Relaxed crystal structures

Ce3Tl (Pm-3m), relaxed in PBE:
{"group": "Pm-3m", "cell": {"a": 4.856}, "sites": [["Ce", "3c", 0, 0.5, 0.5], ["Tl", "1a", 0, 0, 0]]}

NaTl (Fd-3m), relaxed in PBE:
{"group": "Fd-3m", "origin": 1, "cell": {"a": 7.679}, "sites": [["Tl", "8a", 0, 0, 0], ["Na", "8b", 0.5, 0.5, 0.5]]}

Rb2Au3Tl (Pmma), relaxed in PBE:
{"group": "Pmma", "cell": {"a": 5.832, "b": 6.933, "c": 9.261}, "sites": [["Au", "2a", 0, 0, 0], ["Au", "4k", 0.25, 0.2079, 0.2136], ["Tl", "2f", 0.25, 0.5, 0.4247], ["Rb", "2f", 0.25, 0.5, 0.8681], ["Rb", "2e", 0.25, 0, 0.6329]]}

LiMg2Tl (Fm-3m), relaxed in PBE:
{"group": "Fm-3m", "cell": {"a": 7.001}, "sites": [["Tl", "4a", 0, 0, 0], ["Li", "4b", 0.5, 0.5, 0.5], ["Mg", "8c", 0.25, 0.25, 0.25]]}

CsTl (I4/mmm), relaxed in PBE:
{"group": "I4/mmm", "cell": {"a": 12.22, "c": 8.498}, "sites": [["Tl", "8i", 0.2102, 0, 0], ["Tl", "4e", 0, 0, 0.2147], ["Cs", "8h", 0.3122, 0.3122, 0], ["Cs", "4d", 0, 0.5, 0.25]]}

CsTlPo (P-43m), relaxed in PBE:
{"group": "P-43m", "cell": {"a": 8.421}, "sites": [["Po", "4e", 0.2131, 0.2131, 0.2131], ["Tl", "4e", 0.821, 0.821, 0.821], ["Cs", "3c", 0, 0.5, 0.5], ["Cs", "1b", 0.5, 0.5, 0.5]]}

Cs2TlBi (C2/c), relaxed in PBE:
{"group": "C2/c", "cell": {"a": 16.559, "b": 8.065, "c": 14.914, "beta": 119.7}, "sites": [["Cs", "8f", 0.3653, 0.6424, 0.3475], ["Cs", "8f", 0.6456, 0.9234, 0.4736], ["Tl", "8f", 0.4253, 0.1486, 0.2948], ["Bi", "8f", 0.5856, 0.4267, 0.3596]]}

Rb4AuTlSn3 (Cc), relaxed in PBE:
{"group": "Cc", "cell": {"a": 16.098, "b": 6.937, "c": 15.246, "beta": 119.28}, "sites": [["Rb", "4a", 0.347, 0.6064, 0.35], ["Rb", "4a", 0.6354, 0.5992, 0.147], ["Rb", "4a", 0.6407, 0.9373, 0.497], ["Rb", "4a", 0.342, 0.9331, 0.0068], ["Au", "4a", 0.5014, 0.7688, 0.2503], ["Tl", "4a", 0.4076, 0.1176, 0.2911], ["Sn", "4a", 0.5673, 0.1248, 0.2166], ["Sn", "4a", 0.5757, 0.4201, 0.3621], ["Sn", "4a", 0.4082, 0.4198, 0.1427]]}

Na4AuTlSn3 (Cc), relaxed in PBE:
{"group": "Cc", "cell": {"a": 14.113, "b": 6.677, "c": 13.206, "beta": 119.89}, "sites": [["Na", "4a", 0.347, 0.6196, 0.35], ["Na", "4a", 0.6225, 0.6004, 0.144], ["Na", "4a", 0.631, 0.9414, 0.4945], ["Na", "4a", 0.3354, 0.9257, 0.0121], ["Au", "4a", 0.497, 0.7739, 0.2506], ["Tl", "4a", 0.391, 0.1207, 0.3011], ["Sn", "4a", 0.5698, 0.1313, 0.2045], ["Sn", "4a", 0.5855, 0.4229, 0.3805], ["Sn", "4a", 0.3852, 0.4256, 0.124]]}

K4AuTlSn3 (Cc), relaxed in PBE:
{"group": "Cc", "cell": {"a": 15.477, "b": 6.862, "c": 14.637, "beta": 119.31}, "sites": [["K", "4a", 0.347, 0.6079, 0.35], ["K", "4a", 0.6333, 0.5992, 0.1459], ["K", "4a", 0.6389, 0.9393, 0.4961], ["K", "4a", 0.3412, 0.9334, 0.0075], ["Au", "4a", 0.5007, 0.7708, 0.2499], ["Tl", "4a", 0.4038, 0.1185, 0.2934], ["Sn", "4a", 0.5689, 0.1273, 0.2132], ["Sn", "4a", 0.5785, 0.4216, 0.3664], ["Sn", "4a", 0.4028, 0.4218, 0.1377]]}
